Relaxed structures: P42/mnm MoO2(100) on I-42d CuInS2(103)

4 cells of MoO2(100) on 1 of CuInS2(103), with [001] along [010]; the film is strained by +1.6% and +1.2% in the plane and −2.2% along its normal. The learned potential PET-MAD placed the film on the substrate, for up to three pairs of terminations. DFT then relaxed up to 6 Å on each side of the interface, with the rest of the substrate held and the rest of the film rigid, and the same atoms of each slab alone.

The interface (16 Cu, 16 In, 20 Mo, 40 O and 32 S atoms), relaxed in r2SCAN+rVV10:
124
Lattice="5.4971 0 0 -2.7485 9.9401 0 0 0 50.4" pbc="T T F"
S 1.48 9.697 6.621
Cu 2.813 1.105 7.406
S 1.555 6.146 7.395
Cu 0.409 8.055 7.742
In 0.388 4.387 8.423
S 1.416 2.138 8.623
In 5.398 0.118 8.719
S -1.375 8.059 9.124
Cu 2.554 6.288 9.431
S 3.955 4.421 9.962
Cu 2.846 2.458 10.427
S 4.157 0.634 10.847
In -0.02 8.569 11.13
S 1.538 6.65 11.497
In 0 4.74 11.913
S 1.374 2.693 12.207
Cu 0 0.91 12.68
S -1.534 8.935 13.064
Cu 2.748 7.02 13.448
S -1.374 5.238 13.92
In 2.748 3.19 14.215
S 4.282 1.275 14.599
In 0 9.3 14.982
S 1.374 7.253 15.277
Cu 0 5.47 15.75
S 1.215 3.555 16.134
Cu 0 1.64 16.517
S -1.374 9.798 16.99
In 2.748 7.75 17.285
S -1.215 5.835 17.669
In 2.748 3.92 18.052
S 4.123 1.873 18.347
Cu 2.748 0.09 18.82
S 1.215 8.115 19.204
Cu 0 6.2 19.587
S 1.374 4.418 20.06
In 0 2.37 20.355
S 1.534 0.455 20.739
In 2.749 8.48 21.122
S -1.374 6.433 21.417
Cu 2.748 4.65 21.89
S 3.963 2.735 22.274
Cu 2.748 0.82 22.657
S 1.374 8.978 23.13
In 0 6.93 23.425
S 1.534 5.015 23.808
In 0 3.1 24.192
S 1.374 1.053 24.487
Cu 2.748 9.21 24.96
S -1.517 7.301 25.345
Cu 2.752 5.391 25.741
S 4.138 3.601 26.205
In 2.752 1.547 26.465
S 1.562 9.602 26.894
In 0.01 7.697 27.283
S 1.39 5.641 27.584
Cu 0.042 3.846 28.029
S 1.228 1.898 28.409
Cu -2.71 9.92 28.868
S -1.295 8.176 29.281
In 2.912 6.116 29.485
S 4.335 4.176 29.936
In 3.138 2.055 29.972
S 1.469 9.859 30.74
O 2.609 6.386 31.639
O -0.006 6.396 31.693
O 2.597 2.074 32.008
O 0.006 2.357 31.966
Mo 4.24 1.105 32.845
Mo -1.43 6.12 32.975
Mo 1.154 1.38 33.089
Mo 1.284 6.184 33.087
O 2.64 0.088 33.752
O 2.677 4.932 33.769
O -0.087 4.967 33.843
O 5.466 0.018 33.954
O -1.441 7.515 34.16
O 1.307 7.633 34.249
O 4.035 2.453 34.307
O 1.238 2.589 34.477
Mo -0.205 8.682 35.302
Mo -0.263 3.627 35.395
Mo 2.808 3.617 35.371
Mo 2.831 8.626 35.35
O 1.278 4.685 36.322
O 1.29 9.672 36.323
O 4.008 4.778 36.427
O -1.434 9.756 36.41
O -0.124 2.271 36.742
O 2.695 2.265 36.728
O -0.103 7.22 36.658
O 2.671 7.2 36.685
Mo 1.287 1.19 37.753
Mo 4.036 1.19 37.753
Mo -1.462 6.16 37.753
Mo 1.287 6.16 37.753
O 2.66 0.164 38.861
O 5.409 0.164 38.861
O -0.088 5.134 38.861
O 2.66 5.134 38.861
O 1.286 2.639 39.098
O 4.035 2.639 39.098
O -1.463 7.609 39.098
O 1.286 7.609 39.098
Mo -0.089 3.695 40.118
Mo 2.659 3.695 40.118
Mo -0.089 8.665 40.118
Mo 2.659 8.665 40.118
O 1.287 4.705 41.307
O 4.036 4.705 41.307
O -1.462 9.675 41.307
O 1.287 9.675 41.307
O -0.092 2.293 41.605
O 2.657 2.293 41.605
O -0.092 7.264 41.605
O 2.657 7.264 41.605
Mo 1.285 1.16 42.493
Mo 4.033 1.16 42.493
Mo -1.464 6.13 42.493
Mo 1.285 6.13 42.493
O -0.092 1.032 43.818
O 2.656 1.032 43.818
O -0.092 6.003 43.818
O 2.656 6.003 43.818

The slab of I-42d CuInS2(103) alone (16 Cu, 16 In and 32 S atoms), relaxed in r2SCAN+rVV10:
64
Lattice="5.4971 0 0 -2.7485 9.9401 0 0 0 38.4" pbc="T T F"
S 1.48 9.697 7.034
Cu 2.813 1.105 7.819
S 1.555 6.146 7.807
Cu 0.409 8.055 8.154
In 0.388 4.387 8.835
S 1.416 2.138 9.035
In 5.398 0.118 9.131
S -1.375 8.059 9.537
Cu 2.554 6.288 9.843
S 3.955 4.421 10.375
Cu 2.846 2.458 10.839
S 4.157 0.634 11.259
In -0.02 8.569 11.542
S 1.538 6.65 11.91
In 0 4.74 12.325
S 1.374 2.693 12.62
Cu 0 0.91 13.092
S -1.534 8.935 13.476
Cu 2.748 7.02 13.86
S -1.374 5.238 14.333
In 2.748 3.19 14.627
S 4.282 1.275 15.011
In 0 9.3 15.395
S 1.374 7.253 15.69
Cu 0 5.47 16.162
S 1.215 3.555 16.546
Cu 0 1.64 16.93
S -1.374 9.798 17.403
In 2.748 7.75 17.697
S -1.215 5.835 18.081
In 2.748 3.92 18.465
S 4.123 1.873 18.759
Cu 2.748 0.09 19.232
S 1.215 8.115 19.616
Cu 0 6.2 20
S 1.374 4.418 20.473
In 0 2.37 20.767
S 1.534 0.455 21.151
In 2.749 8.48 21.535
S -1.374 6.433 21.829
Cu 2.748 4.65 22.302
S 3.963 2.735 22.686
Cu 2.748 0.82 23.07
S 1.374 8.978 23.543
In 0 6.93 23.837
S 1.534 5.015 24.221
In 0 3.1 24.605
S 1.374 1.053 24.899
Cu 2.748 9.21 25.372
S -1.516 7.3 25.774
Cu 2.74 5.394 26.169
S 4.126 3.589 26.632
In 2.711 1.56 26.903
S 1.565 9.629 27.289
In 0.017 7.765 27.715
S 1.243 5.563 27.928
Cu -0.092 3.759 28.584
S 1.24 1.863 28.877
In 3.105 5.902 29.448
Cu 2.584 9.892 29.361
S -1.418 8.098 29.682
In 3.188 1.875 30.421
S 4.272 4.118 30.554
S 4.352 0.119 31.359

The strained slab of P42/mnm MoO2(100) alone (20 Mo and 40 O atoms), relaxed in r2SCAN+rVV10:
60
Lattice="5.4971 0 0 -2.7485 9.9401 0 0 0 25.6" pbc="T T F"
O 0.074 1.357 6.779
O 2.772 1.365 6.781
O 0.087 6.336 6.779
O 2.756 6.323 6.777
Mo -1.326 6.038 8.048
Mo 4.169 1.037 8.076
Mo 1.422 1.143 8.132
Mo 1.422 6.085 8.156
O 0.036 4.837 8.855
O 2.808 4.835 8.855
O -2.656 9.806 8.861
O 0.001 9.806 8.857
O 4.171 2.408 9.29
O -1.328 7.378 9.297
O 1.421 2.547 9.376
O 1.423 7.518 9.366
Mo -0.098 3.54 10.449
Mo 2.94 3.541 10.445
Mo -0.098 8.509 10.448
Mo 2.942 8.511 10.448
O 1.423 4.58 11.399
O 1.422 9.547 11.394
O 4.171 4.671 11.497
O -1.325 9.645 11.498
O 0.018 2.148 11.771
O 2.826 2.146 11.768
O 0.03 7.119 11.772
O 2.813 7.118 11.77
Mo 1.421 1.087 12.835
Mo 4.17 1.087 12.835
Mo -1.327 6.057 12.835
Mo 1.421 6.057 12.835
O 0.046 0.06 13.943
O 2.795 0.06 13.943
O 0.046 5.03 13.943
O 2.795 5.03 13.943
O 1.42 2.535 14.18
O 4.169 2.535 14.18
O -1.328 7.505 14.18
O 1.42 7.505 14.18
Mo 0.045 3.591 15.2
Mo 2.794 3.591 15.2
Mo 0.045 8.561 15.2
Mo 2.794 8.561 15.2
O 1.421 4.601 16.389
O 4.17 4.601 16.389
O -1.327 9.571 16.389
O 1.421 9.571 16.389
O 0.043 2.19 16.687
O 2.791 2.19 16.687
O 0.043 7.16 16.687
O 2.791 7.16 16.687
Mo 1.419 1.056 17.575
Mo 4.167 1.056 17.575
Mo -1.33 6.026 17.575
Mo 1.419 6.026 17.575
O 0.042 0.929 18.9
O 2.791 0.929 18.9
O 0.042 5.899 18.9
O 2.791 5.899 18.9

The interface (16 Cu, 16 In, 20 Mo, 40 O and 32 S atoms), relaxed in r2SCAN+rVV10:
124
Lattice="5.4971 0 0 -2.7485 9.9401 0 0 0 50.4" pbc="T T F"
S 1.615 1.602 6.62
S -1.238 7.577 7.434
In -2.329 9.812 7.57
S 4.051 3.594 8.321
In 3.095 5.795 8.549
Cu 2.523 1.773 8.646
S 1.226 9.82 9.123
Cu -0.121 7.92 9.416
S 1.232 6.123 10.076
In -0.005 3.933 10.276
S 1.545 2.067 10.713
In -0.043 0.182 11.086
S -1.378 8.098 11.362
Cu 2.752 6.288 11.813
S 3.963 4.375 12.233
Cu 2.748 2.46 12.617
S 4.123 0.678 13.09
In 0 8.57 13.384
S 1.534 6.655 13.768
In 0 4.74 14.152
S 1.374 2.693 14.446
Cu 0 0.91 14.919
S -1.534 8.935 15.303
Cu 2.748 7.02 15.687
S -1.374 5.238 16.16
In 2.748 3.19 16.454
S 4.282 1.275 16.838
In 0 9.3 17.222
S 1.374 7.253 17.516
Cu 0 5.47 17.989
S 1.215 3.555 18.373
Cu 0 1.64 18.757
S -1.374 9.798 19.229
In 2.748 7.75 19.524
S -1.215 5.835 19.908
In 2.748 3.92 20.292
S 4.123 1.873 20.586
Cu 2.748 0.09 21.059
S 1.215 8.115 21.443
Cu 0 6.2 21.827
S 1.374 4.418 22.299
In 0 2.37 22.594
S 1.534 0.455 22.978
In 2.749 8.48 23.361
S -1.374 6.433 23.656
Cu 2.748 4.65 24.129
S 3.963 2.735 24.513
Cu 2.748 0.82 24.896
S 1.374 8.978 25.369
In -0.034 6.957 25.706
S 1.572 5.112 26.151
In -0.031 3.228 26.427
S 1.413 1.242 26.717
Cu -2.556 9.3 27.025
S -1.524 7.388 27.669
Cu 2.622 5.577 28.229
S 4.149 3.834 28.473
S 1.417 9.766 28.651
In 2.706 1.849 28.782
In 0.146 7.82 29.478
Cu 0.018 4.41 30.085
Cu 0.043 0.021 30.268
S 1.55 5.966 30.253
S 1.802 1.059 30.899
O 2.767 8.491 31.503
O 2.799 3.702 31.649
O -0.135 8.143 31.57
O -0.109 3.423 31.746
Mo 1.476 2.619 32.679
Mo 1.507 7.539 32.658
Mo 3.932 2.866 32.897
Mo -1.562 7.702 32.852
O -0.118 1.561 33.549
O -0.038 6.519 33.598
O 2.731 1.586 33.827
O 2.693 6.493 33.836
O 1.308 8.957 33.959
O 1.283 4.006 34.057
O -1.492 9.093 34.08
O 4.012 4.142 34.217
Mo 2.826 0.13 35.122
Mo 5.273 0.19 35.098
Mo 0.056 5.161 35.136
Mo 2.491 5.128 35.197
O 1.273 1.179 36.119
O 4.039 1.262 36.219
O -1.456 6.158 36.161
O 1.258 6.239 36.253
O -0.056 3.734 36.494
O 2.631 3.715 36.518
O -0.08 8.664 36.47
O 2.637 8.689 36.459
Mo 1.282 2.666 37.542
Mo 4.03 2.666 37.542
Mo -1.467 7.636 37.542
Mo 1.282 7.636 37.542
O -0.094 1.639 38.65
O 2.655 1.639 38.65
O -0.094 6.61 38.65
O 2.655 6.61 38.65
O 1.28 4.114 38.887
O 4.029 4.114 38.887
O -1.468 9.084 38.887
O 1.28 9.084 38.887
Mo 2.654 0.2 39.908
Mo 5.402 0.2 39.908
Mo -0.095 5.17 39.908
Mo 2.654 5.17 39.908
O 1.282 1.21 41.096
O 4.03 1.21 41.096
O -1.467 6.18 41.096
O 1.282 6.18 41.096
O -0.097 3.769 41.395
O 2.651 3.769 41.395
O -0.097 8.739 41.395
O 2.651 8.739 41.395
Mo 1.279 2.635 42.282
Mo 4.028 2.635 42.282
Mo -1.469 7.605 42.282
Mo 1.279 7.605 42.282
O -0.098 2.508 43.608
O 2.651 2.508 43.608
O -0.098 7.478 43.608
O 2.651 7.478 43.608

The slab of I-42d CuInS2(103) alone (16 Cu, 16 In and 32 S atoms), relaxed in r2SCAN+rVV10:
64
Lattice="5.4971 0 0 -2.7485 9.9401 0 0 0 38.4" pbc="T T F"
S 1.615 1.602 7.028
S -1.238 7.577 7.842
In -2.329 9.812 7.978
S 4.051 3.594 8.729
In 3.095 5.795 8.957
Cu 2.523 1.773 9.053
S 1.226 9.82 9.531
Cu -0.121 7.92 9.824
S 1.232 6.123 10.483
In -0.005 3.933 10.684
S 1.545 2.067 11.121
In -0.043 0.182 11.494
S -1.378 8.098 11.77
Cu 2.752 6.288 12.221
S 3.963 4.375 12.641
Cu 2.748 2.46 13.025
S 4.123 0.678 13.498
In 0 8.57 13.792
S 1.534 6.655 14.176
In 0 4.74 14.56
S 1.374 2.693 14.854
Cu 0 0.91 15.327
S -1.534 8.935 15.711
Cu 2.748 7.02 16.095
S -1.374 5.238 16.567
In 2.748 3.19 16.862
S 4.282 1.275 17.246
In 0 9.3 17.63
S 1.374 7.253 17.924
Cu 0 5.47 18.397
S 1.215 3.555 18.781
Cu 0 1.64 19.165
S -1.374 9.798 19.637
In 2.748 7.75 19.932
S -1.215 5.835 20.316
In 2.748 3.92 20.7
S 4.123 1.873 20.994
Cu 2.748 0.09 21.467
S 1.215 8.115 21.851
Cu 0 6.2 22.235
S 1.374 4.418 22.707
In 0 2.37 23.002
S 1.534 0.455 23.386
In 2.749 8.48 23.769
S -1.374 6.433 24.064
Cu 2.748 4.65 24.537
S 3.963 2.735 24.921
Cu 2.748 0.82 25.304
S 1.374 8.978 25.777
In -0.007 6.921 26.054
S 1.546 5.028 26.49
In -0.016 3.106 26.852
S 1.402 1.091 27.129
Cu 2.819 9.226 27.563
S -1.527 7.273 28.023
Cu 2.584 5.393 28.553
S 4.135 3.62 28.864
In 2.634 1.633 29.258
S 1.42 9.564 29.38
In 0.388 7.309 29.58
Cu 0.422 3.619 30.252
Cu 0.074 0.639 30.599
S 1.556 5.535 30.578
S 1.488 1.99 31.379
